Relaxed structures from a DFT study of N on O's site in amorphous InGaZnO4 (cooled at 3 K/ps)

They can include metastable forms and reference structures, such as a clean host or a free molecule. Learned potentials proposed many of the starting structures, and made any amorphous part.

A periodic cell (Ga24In24NO95Zn24, charge -1), relaxed in HSE06:
168
Lattice="12.7998 0 0 0 12.7998 0 0 0 12.7998" pbc="T T T"
In 1.533 2.38 0.089
O 7.072 11.394 0.076
O 4.115 6.419 0.319
O 6.417 8.688 0.343
O 1.633 11.876 0.375
O 9.622 10.391 0.608
O 11.494 12.28 0.727
In 9.783 6.465 0.801
O 4.611 3.51 0.904
O 1.851 4.655 0.875
O 11.321 7.717 0.934
Ga 3.472 8.059 0.965
O 1.655 8.058 1.065
O 12.522 1.974 1.155
O 9.038 4.556 1.225
O 11.765 4.826 1.178
O 4.611 10.796 1.177
Ga 3.647 4.984 1.374
O 5.217 0.559 1.486
O 12.595 9.799 1.483
Ga 0.223 11.555 1.483
In 3.266 12.478 1.489
Zn 9.513 12.263 1.633
Ga 6.247 11.763 1.742
O 2.417 1.602 1.82
O 6.523 6.171 1.776
In 10.729 3.133 1.872
Ga 5.247 2.271 2.112
O 9.844 1.301 2.168
Ga 0.508 5.059 2.167
Ga 7.526 4.74 2.26
Zn 6.765 8.345 2.339
In 10.533 9.221 2.264
O 6.983 2.958 2.412
O 8.83 7.886 2.386
O 4.34 8.21 2.599
O 7.676 12.672 2.604
Ga 0.726 8.553 2.653
O 6.46 10.344 3.038
O 0.468 6.631 3.09
In 0.834 1.486 3.158
O 3.493 5.191 3.169
O 10.033 11.073 3.224
O 0.283 12.143 3.224
O 0.63 3.706 3.429
In 4.235 10.117 3.472
In 8.438 1.728 3.63
N 3.206 11.923 3.581
O 4.599 2.555 3.797
O 11.921 8.761 3.796
O 1.932 9.365 3.814
O 10.074 3.289 3.993
O 7.802 5.045 4.055
In 4.62 6.656 4.112
In 8.079 11.283 4.095
Zn 2.65 3.633 4.182
Zn 8.432 7.019 4.192
Zn 3.921 0.751 4.381
Zn 6.155 3.746 4.419
O 10.339 6.3 4.399
Ga 11.957 7.034 4.402
O 6.465 7.699 4.35
In 11.19 12.403 4.374
O 12.118 1.393 4.582
O 2.21 1.75 4.82
Zn 11.955 3.224 4.837
In 1.577 11.323 4.948
O 9.144 0.141 5.037
O 7.232 2.374 5.215
In 9.466 4.698 5.427
O 8.238 9.789 5.435
O 5.336 5.147 5.456
Zn 1.81 8.314 5.461
O 5.493 0.019 5.619
O 4.737 10.042 5.592
O 3.405 7.293 5.739
O 0.334 7.068 5.832
O 2.184 4.297 6.023
In 6.401 8.93 6.039
O 12.243 11.548 5.953
O 11.97 4.522 6.204
O 8.45 6.451 6.329
Ga 5.964 1.625 6.363
Ga 0.808 5.4 6.417
Zn 4.047 4.287 6.621
O 1.439 9.865 6.566
Ga 4.47 11.6 6.571
O 2.788 12.347 6.563
Zn 6.634 5.872 6.696
O 4.362 2.41 6.834
Zn 8.674 0.544 6.852
In 2.33 1.611 6.907
Zn 12.266 9.766 6.973
Ga 9.017 10.005 7.097
O 10.474 8.979 7.264
O 9.508 4.025 7.468
Ga 3.868 7.287 7.488
O 5.697 7.523 7.473
Zn 9.728 7.201 7.581
Zn 12.066 12.671 7.574
O 7.196 1.477 7.698
O 8.588 11.612 7.793
O 0.527 1.226 7.891
O 7.479 9.306 7.911
O 10.17 0.973 8.125
Zn 11.57 4.759 8.13
O 3.848 5.526 8.134
O 0.723 5.61 8.295
O 4.996 11.122 8.292
O 6.437 4.863 8.354
Zn 1.91 9.898 8.505
Ga 9.916 2.661 8.685
Zn 8.257 4.859 8.78
O 3.112 8.296 8.807
O 0.125 9.058 8.818
O 11.404 11.35 8.838
O 2.325 2.822 8.942
O 10.971 6.419 8.869
Zn 2.228 4.778 9.042
Zn 6.851 10.974 8.97
O 8.493 6.778 9.309
In 6.772 7.942 9.323
O 4.606 0.845 9.377
O 11.469 3.294 9.411
Zn 12.792 7.188 9.358
In 6.655 1.831 9.597
Ga 5.06 5.13 9.573
In 9.593 12.227 9.575
In 0.4 2.214 9.715
Ga 4.058 11.911 9.701
O 2.319 11.352 9.792
O 8.508 3.091 9.864
Ga 11.551 9.788 9.865
Ga 3.621 2.196 10.103
O 7.461 12.541 10.052
O 5.098 3.359 10.17
O 5.467 6.766 10.486
Ga 9.939 6.876 10.531
O 3.206 5.355 10.628
O 6.648 9.6 10.611
In 3.293 7.473 10.71
O 9.732 10.305 10.668
O 11.317 8.106 10.809
O 1.152 7.164 11.153
O 0.218 0.919 11.336
O 4.937 11.651 11.318
Zn 1.148 11.883 11.269
O 10.258 0.058 11.442
O 0.651 3.724 11.362
O 12.425 10.444 11.481
O 10.187 5.349 11.577
O 3.044 1.74 11.711
O 6.659 1.663 11.732
Ga 6.516 12.638 11.659
Zn 1.638 5.364 11.835
In 8.755 3.741 11.894
Zn 11.718 4.231 11.978
O 6.939 4.676 11.959
O 8.622 7.42 12.012
Zn 5.591 3.254 12.116
O 3.781 8.912 12.108
In 8.207 9.506 12.097
Ga 10.759 11.169 12.122
Ga 5.27 10.046 12.306
O 10.475 2.699 12.436
Ga 11.497 1.093 12.482
In 6.337 6.612 12.537
In 12.795 8.451 12.461
